Relaxed structures from a DFT study of RuCp2 adsorbed on amorphous InGaZnO4 with 6.9 OH per nm²

They can include metastable forms and reference structures, such as a clean host or a free molecule. Learned potentials proposed many of the starting structures, and made any amorphous part.

A slab (C10Ga12H24In12O55RuZn12), relaxed in r2SCAN+rVV10 with the first 49 atoms held:
126
Lattice="10.829 0 0 0.3179 10.7511 0 0 0 33" pbc="T T F"
H 6.159 1.301 5.038
H 9.985 6.903 5
O 6.706 1.677 5.732
H 1.831 8.44 5.737
O 10.09 6.826 5.95
H 6.772 5.285 6.134
O 8.868 9.608 6.05
O 2.513 8.651 6.381
H 3.297 10.146 6.561
Zn 3.717 7.121 6.902
Zn 6.086 3.032 7.03
O 6.423 4.947 6.963
O 2.601 5.678 7.016
In 7.698 0.346 7.124
Zn 0.766 6.134 7.088
Ga 9.493 8.29 7.071
O 3.888 10.652 7.162
O 5.386 7.717 7.442
O 4.489 2.702 8.114
O 0.259 7.92 8.051
O 1.716 3.176 8.243
Zn 1.709 9.127 8.236
Ga 4.83 9.322 8.173
O 7.258 2.042 8.269
In 2.622 1.39 8.402
H 9.552 5.044 8.396
O 10.501 5.272 8.447
O 8.415 7.617 8.45
O 6.345 10.305 8.376
In 3.377 4.463 8.578
In 6.727 6.307 8.645
O 9.246 10.389 8.787
O 0.994 0.127 8.881
O 3.435 8.629 9.243
In 5.629 1.426 9.6
O 8.09 4.944 9.619
O 4.987 5.459 9.582
Ga 10.218 0.599 9.681
O 9.913 2.411 9.734
Zn 8.079 2.971 9.749
In 10.23 7.105 9.838
In 7.68 9.351 9.783
In 0.573 3.853 9.89
O 3.678 0.929 10.12
O 2.184 5.177 10.183
Zn 4.381 7.154 10.381
O 6.287 7.765 10.385
O 6.467 2.804 10.964
Zn 2.419 8.977 10.968
O 0.568 8.502 10.882
O 6.589 0.079 10.968
O 1.532 2.358 11.121
O 10.401 5.538 11.214
Zn 5.672 4.576 11.289
Ga 8.677 4.982 11.433
O 8.773 8.32 11.425
O 9.96 0.344 11.521
Ga 2.888 1.194 11.861
O 3.295 7.32 11.902
Ga 7.13 7.548 12.094
Ga 10.277 9.337 12.076
O 8.906 3.3 12.189
O 7.181 5.716 12.213
In 2.297 5.437 12.277
O 3.033 10.112 12.329
In 10.747 2.174 12.45
In 6.519 1.254 12.594
O 4.246 4.601 12.645
O 4.441 1.653 12.872
Zn 4.091 8.613 13.149
O 5.99 8.502 13.168
O 1.626 1.345 13.463
O 0.972 4.068 13.536
Ga 4.71 3.251 13.761
O 1.316 6.592 13.831
O 10.804 9.637 13.821
O 6.582 2.938 14.013
Ga 8.385 3.352 13.987
O 7.387 0.037 14.079
Zn 1.885 10.3 14.175
H 1.855 7.274 14.286
O 8.373 7.9 14.35
O 9.708 2.101 14.433
O 9.104 4.922 14.544
Ga 7.021 9.155 14.559
Zn 9.195 0.305 14.73
Ga 0.193 5.351 14.747
O 2.906 8.697 14.734
In 1.519 2.582 15.097
Zn 10.27 8.419 15.206
O 3.601 3.218 15.262
Ga 8.463 6.401 15.453
H 3.371 8.74 15.577
H 6.007 1.635 15.832
O 10.281 6.687 15.921
O 1.411 0.687 16.024
H 4.039 3.078 16.127
O 6.127 8.895 16.115
O 0.833 4.234 16.214
O 9.899 10.023 16.342
H 0.634 0.446 16.548
O 7.101 6.175 16.576
H 6.007 9.693 16.642
H 3.617 0.65 16.742
H 6.636 7.025 16.654
C 5.776 1.314 16.837
H 0.21 4.196 16.945
H 4.937 5.13 16.96
H 9.207 9.935 17.005
C 4.526 0.787 17.312
C 6.705 1.291 17.923
H 7.731 1.628 17.884
H 2.584 4.141 17.866
C 4.748 4.697 17.93
C 3.513 4.165 18.416
Ru 5.03 2.582 18.451
C 4.694 0.442 18.69
H 6.74 4.919 18.891
C 5.716 4.59 18.971
C 6.036 0.754 19.067
H 3.938 0.013 19.328
C 3.72 3.728 19.759
H 6.468 0.61 20.045
C 5.082 3.992 20.102
H 2.978 3.281 20.403
H 5.548 3.773 21.05

A slab (C10Ga12H24In12O55RuZn12), relaxed in r2SCAN+rVV10 with the first 49 atoms held:
126
Lattice="10.829 0 0 0.3179 10.7511 0 0 0 33" pbc="T T F"
H 6.159 1.301 5.038
H 9.985 6.903 5
O 6.706 1.677 5.732
H 1.831 8.44 5.737
O 10.09 6.826 5.95
H 6.772 5.285 6.134
O 8.868 9.608 6.05
O 2.513 8.651 6.381
H 3.297 10.146 6.561
Zn 3.717 7.121 6.902
Zn 6.086 3.032 7.03
O 6.423 4.947 6.963
O 2.601 5.678 7.016
In 7.698 0.346 7.124
Zn 0.766 6.134 7.088
Ga 9.493 8.29 7.071
O 3.888 10.652 7.162
O 5.386 7.717 7.442
O 4.489 2.702 8.114
O 0.259 7.92 8.051
O 1.716 3.176 8.243
Zn 1.709 9.127 8.236
Ga 4.83 9.322 8.173
O 7.258 2.042 8.269
In 2.622 1.39 8.402
H 9.552 5.044 8.396
O 10.501 5.272 8.447
O 8.415 7.617 8.45
O 6.345 10.305 8.376
In 3.377 4.463 8.578
In 6.727 6.307 8.645
O 9.246 10.389 8.787
O 0.994 0.127 8.881
O 3.435 8.629 9.243
In 5.629 1.426 9.6
O 8.09 4.944 9.619
O 4.987 5.459 9.582
Ga 10.218 0.599 9.681
O 9.913 2.411 9.734
Zn 8.079 2.971 9.749
In 10.23 7.105 9.838
In 7.68 9.351 9.783
In 0.573 3.853 9.89
O 3.678 0.929 10.12
O 2.184 5.177 10.183
Zn 4.381 7.154 10.381
O 6.287 7.765 10.385
O 6.467 2.804 10.964
Zn 2.419 8.977 10.968
O 0.568 8.502 10.882
O 6.589 0.079 10.968
O 1.533 2.358 11.121
O 10.401 5.538 11.214
Zn 5.673 4.577 11.289
Ga 8.677 4.981 11.433
O 8.773 8.321 11.425
O 9.96 0.344 11.521
Ga 2.888 1.194 11.861
O 3.295 7.32 11.902
Ga 7.13 7.548 12.094
Ga 10.278 9.337 12.077
O 8.907 3.3 12.189
O 7.181 5.716 12.213
In 2.297 5.437 12.277
O 3.033 10.112 12.329
In 10.748 2.174 12.451
In 6.52 1.254 12.593
O 4.246 4.602 12.645
O 4.442 1.653 12.872
Zn 4.092 8.613 13.148
O 5.991 8.502 13.168
O 1.627 1.346 13.464
O 0.974 4.068 13.537
Ga 4.712 3.252 13.76
O 1.316 6.593 13.831
O 10.805 9.637 13.821
O 6.583 2.939 14.012
Ga 8.386 3.352 13.987
O 7.388 0.037 14.078
Zn 1.886 10.3 14.175
H 1.855 7.275 14.286
O 8.374 7.901 14.349
O 9.709 2.101 14.434
O 9.105 4.922 14.544
Ga 7.022 9.156 14.558
Zn 9.196 0.305 14.73
Ga 0.194 5.351 14.748
O 2.907 8.697 14.734
In 1.522 2.583 15.098
Zn 10.271 8.419 15.206
O 3.603 3.218 15.262
Ga 8.463 6.402 15.451
H 3.372 8.74 15.576
H 6.011 1.645 15.824
O 10.281 6.687 15.922
O 1.416 0.687 16.025
H 4.043 3.079 16.127
O 6.127 8.895 16.113
O 0.837 4.235 16.214
O 9.902 10.023 16.343
H 0.64 0.447 16.55
O 7.099 6.173 16.572
H 6.634 7.024 16.648
H 6.01 9.691 16.643
H 3.633 0.647 16.751
C 5.788 1.323 16.831
H 0.215 4.199 16.947
H 4.908 5.132 16.957
H 9.21 9.937 17.006
C 4.545 0.789 17.315
C 6.726 1.306 17.91
H 7.749 1.649 17.864
H 2.578 4.119 17.894
C 4.736 4.699 17.93
C 3.513 4.154 18.432
Ru 5.045 2.587 18.45
C 4.725 0.444 18.691
H 6.738 4.941 18.864
C 5.719 4.603 18.958
C 6.068 0.765 19.059
H 3.976 0.011 19.336
C 3.742 3.721 19.773
H 6.508 0.625 20.034
C 5.105 4 20.098
H 3.013 3.268 20.428
H 5.586 3.788 21.041

A slab (C10Ga12H24In12O55RuZn12), relaxed in r2SCAN+rVV10 with the first 49 atoms held:
126
Lattice="10.829 0 0 0.3179 10.7511 0 0 0 33" pbc="T T F"
H 6.159 1.301 5.038
H 9.985 6.903 5
O 6.706 1.677 5.732
H 1.831 8.44 5.737
O 10.09 6.826 5.95
H 6.772 5.285 6.134
O 8.868 9.608 6.05
O 2.513 8.651 6.381
H 3.297 10.146 6.561
Zn 3.717 7.121 6.902
Zn 6.086 3.032 7.03
O 6.423 4.947 6.963
O 2.601 5.678 7.016
In 7.698 0.346 7.124
Zn 0.766 6.134 7.088
Ga 9.493 8.29 7.071
O 3.888 10.652 7.162
O 5.386 7.717 7.442
O 4.489 2.702 8.114
O 0.259 7.92 8.051
O 1.716 3.176 8.243
Zn 1.709 9.127 8.236
Ga 4.83 9.322 8.173
O 7.258 2.042 8.269
In 2.622 1.39 8.402
H 9.552 5.044 8.396
O 10.501 5.272 8.447
O 8.415 7.617 8.45
O 6.345 10.305 8.376
In 3.377 4.463 8.578
In 6.727 6.307 8.645
O 9.246 10.389 8.787
O 0.994 0.127 8.881
O 3.435 8.629 9.243
In 5.629 1.426 9.6
O 8.09 4.944 9.619
O 4.987 5.459 9.582
Ga 10.218 0.599 9.681
O 9.913 2.411 9.734
Zn 8.079 2.971 9.749
In 10.23 7.105 9.838
In 7.68 9.351 9.783
In 0.573 3.853 9.89
O 3.678 0.929 10.12
O 2.184 5.177 10.183
Zn 4.381 7.154 10.381
O 6.287 7.765 10.385
O 6.467 2.804 10.964
Zn 2.419 8.977 10.968
O 0.566 8.502 10.883
O 6.594 0.079 10.967
O 1.535 2.357 11.12
O 10.401 5.538 11.213
Zn 5.671 4.577 11.286
Ga 8.679 4.98 11.434
O 8.769 8.322 11.44
O 9.967 0.343 11.524
Ga 2.892 1.192 11.862
O 3.292 7.317 11.902
Ga 7.122 7.546 12.086
Ga 10.282 9.337 12.084
O 8.911 3.302 12.191
O 7.182 5.716 12.216
In 2.287 5.44 12.28
O 3.031 10.111 12.33
In 10.758 2.177 12.457
In 6.535 1.257 12.591
O 4.244 4.603 12.644
O 4.453 1.652 12.861
O 5.986 8.498 13.162
Zn 4.083 8.611 13.151
O 1.64 1.351 13.467
O 0.982 4.072 13.537
Ga 4.736 3.25 13.743
O 1.287 6.606 13.825
O 10.798 9.626 13.835
O 6.596 2.938 14.012
Ga 8.396 3.349 13.993
O 7.384 0.046 14.09
Zn 1.883 10.309 14.193
H 1.831 7.284 14.28
O 9.716 2.092 14.421
O 8.343 7.912 14.425
O 9.114 4.916 14.556
Ga 6.995 9.17 14.557
Zn 9.203 0.302 14.738
O 2.893 8.691 14.73
Ga 0.203 5.353 14.769
In 1.58 2.599 15.097
Zn 10.248 8.418 15.235
O 3.666 3.204 15.274
Ga 8.45 6.382 15.471
H 3.359 8.733 15.572
O 10.262 6.679 15.95
O 1.478 0.705 16.017
H 6.539 1.329 16.048
H 4.139 2.959 16.081
O 6.024 9.03 16.086
O 0.949 4.277 16.189
O 9.897 10.029 16.354
H 5.773 9.882 16.455
H 0.756 0.493 16.621
O 7.059 6.075 16.553
H 9.896 2.277 16.73
H 6.546 6.89 16.651
H 6.046 3.897 16.785
C 6.25 1.66 17.037
H 0.454 4.241 17.015
H 9.198 10.002 17.014
C 5.955 3.016 17.409
C 9.679 2.471 17.77
H 9.172 4.67 17.787
C 6.104 0.845 18.207
C 9.294 3.738 18.323
H 6.579 10.529 18.271
Ru 7.663 2.332 18.548
H 9.93 0.465 18.734
C 9.667 1.508 18.828
C 5.619 3.027 18.801
C 5.713 1.69 19.292
H 5.354 3.9 19.376
C 9.04 3.549 19.716
C 9.267 2.173 20.026
H 5.518 1.369 20.303
H 8.724 4.313 20.409
H 9.163 1.717 20.998

A slab (C10Ga12H24In12O55RuZn12), relaxed in r2SCAN+rVV10 with the first 49 atoms held:
126
Lattice="10.829 0 0 0.3179 10.7511 0 0 0 33" pbc="T T F"
H 6.159 1.301 5.038
H 9.985 6.903 5
O 6.706 1.677 5.732
H 1.831 8.44 5.737
O 10.09 6.826 5.95
H 6.772 5.285 6.134
O 8.868 9.608 6.05
O 2.513 8.651 6.381
H 3.297 10.146 6.561
Zn 3.717 7.121 6.902
Zn 6.086 3.032 7.03
O 6.423 4.947 6.963
O 2.601 5.678 7.016
In 7.698 0.346 7.124
Zn 0.766 6.134 7.088
Ga 9.493 8.29 7.071
O 3.888 10.652 7.162
O 5.386 7.717 7.442
O 4.489 2.702 8.114
O 0.259 7.92 8.051
O 1.716 3.176 8.243
Zn 1.709 9.127 8.236
Ga 4.83 9.322 8.173
O 7.258 2.042 8.269
In 2.622 1.39 8.402
H 9.552 5.044 8.396
O 10.501 5.272 8.447
O 8.415 7.617 8.45
O 6.345 10.305 8.376
In 3.377 4.463 8.578
In 6.727 6.307 8.645
O 9.246 10.389 8.787
O 0.994 0.127 8.881
O 3.435 8.629 9.243
In 5.629 1.426 9.6
O 8.09 4.944 9.619
O 4.987 5.459 9.582
Ga 10.218 0.599 9.681
O 9.913 2.411 9.734
Zn 8.079 2.971 9.749
In 10.23 7.105 9.838
In 7.68 9.351 9.783
In 0.573 3.853 9.89
O 3.678 0.929 10.12
O 2.184 5.177 10.183
Zn 4.381 7.154 10.381
O 6.287 7.765 10.385
O 6.467 2.804 10.964
Zn 2.419 8.977 10.968
O 0.568 8.503 10.882
O 6.589 0.079 10.968
O 1.533 2.358 11.121
O 10.401 5.538 11.214
Zn 5.672 4.576 11.289
Ga 8.677 4.982 11.433
O 8.773 8.321 11.426
O 9.959 0.344 11.521
Ga 2.889 1.194 11.861
O 3.295 7.32 11.902
Ga 7.129 7.548 12.094
Ga 10.277 9.337 12.077
O 8.907 3.301 12.19
O 7.181 5.716 12.213
In 2.298 5.436 12.277
O 3.034 10.111 12.329
In 10.748 2.174 12.45
In 6.521 1.254 12.594
O 4.246 4.601 12.645
O 4.442 1.653 12.872
Zn 4.093 8.613 13.149
O 5.992 8.501 13.17
O 1.627 1.345 13.462
O 0.973 4.068 13.536
Ga 4.712 3.25 13.761
O 1.318 6.592 13.831
O 10.805 9.637 13.821
O 6.584 2.938 14.014
Ga 8.387 3.353 13.988
O 7.389 0.037 14.079
Zn 1.887 10.3 14.175
H 1.856 7.274 14.286
O 9.709 2.101 14.433
O 8.375 7.902 14.356
O 9.103 4.923 14.549
Ga 7.023 9.156 14.561
Zn 9.197 0.306 14.73
Ga 0.194 5.351 14.747
O 2.908 8.697 14.734
In 1.521 2.582 15.096
Zn 10.273 8.42 15.208
O 3.602 3.218 15.261
Ga 8.467 6.403 15.46
H 3.373 8.74 15.577
H 6.038 1.653 15.849
O 10.287 6.688 15.923
O 1.417 0.686 16.022
H 4.039 3.079 16.127
O 6.126 8.9 16.116
O 0.833 4.232 16.213
O 9.906 10.025 16.343
H 0.641 0.444 16.548
O 7.111 6.184 16.591
H 6.01 9.698 16.643
H 3.64 0.655 16.724
H 6.645 7.035 16.663
C 5.795 1.328 16.85
H 0.209 4.193 16.944
H 4.973 5.143 16.969
H 9.216 9.94 17.008
C 4.54 0.796 17.308
H 2.592 4.162 17.812
H 7.732 1.649 17.928
C 4.756 4.709 17.933
C 6.708 1.308 17.951
C 3.507 4.18 18.385
Ru 5.02 2.592 18.454
C 4.689 0.45 18.687
H 6.723 4.921 18.948
C 5.696 4.596 18.998
C 6.024 0.767 19.084
H 3.924 0.017 19.314
C 3.678 3.737 19.731
H 6.442 0.625 20.069
C 5.031 3.997 20.111
H 2.918 3.291 20.355
H 5.472 3.774 21.07
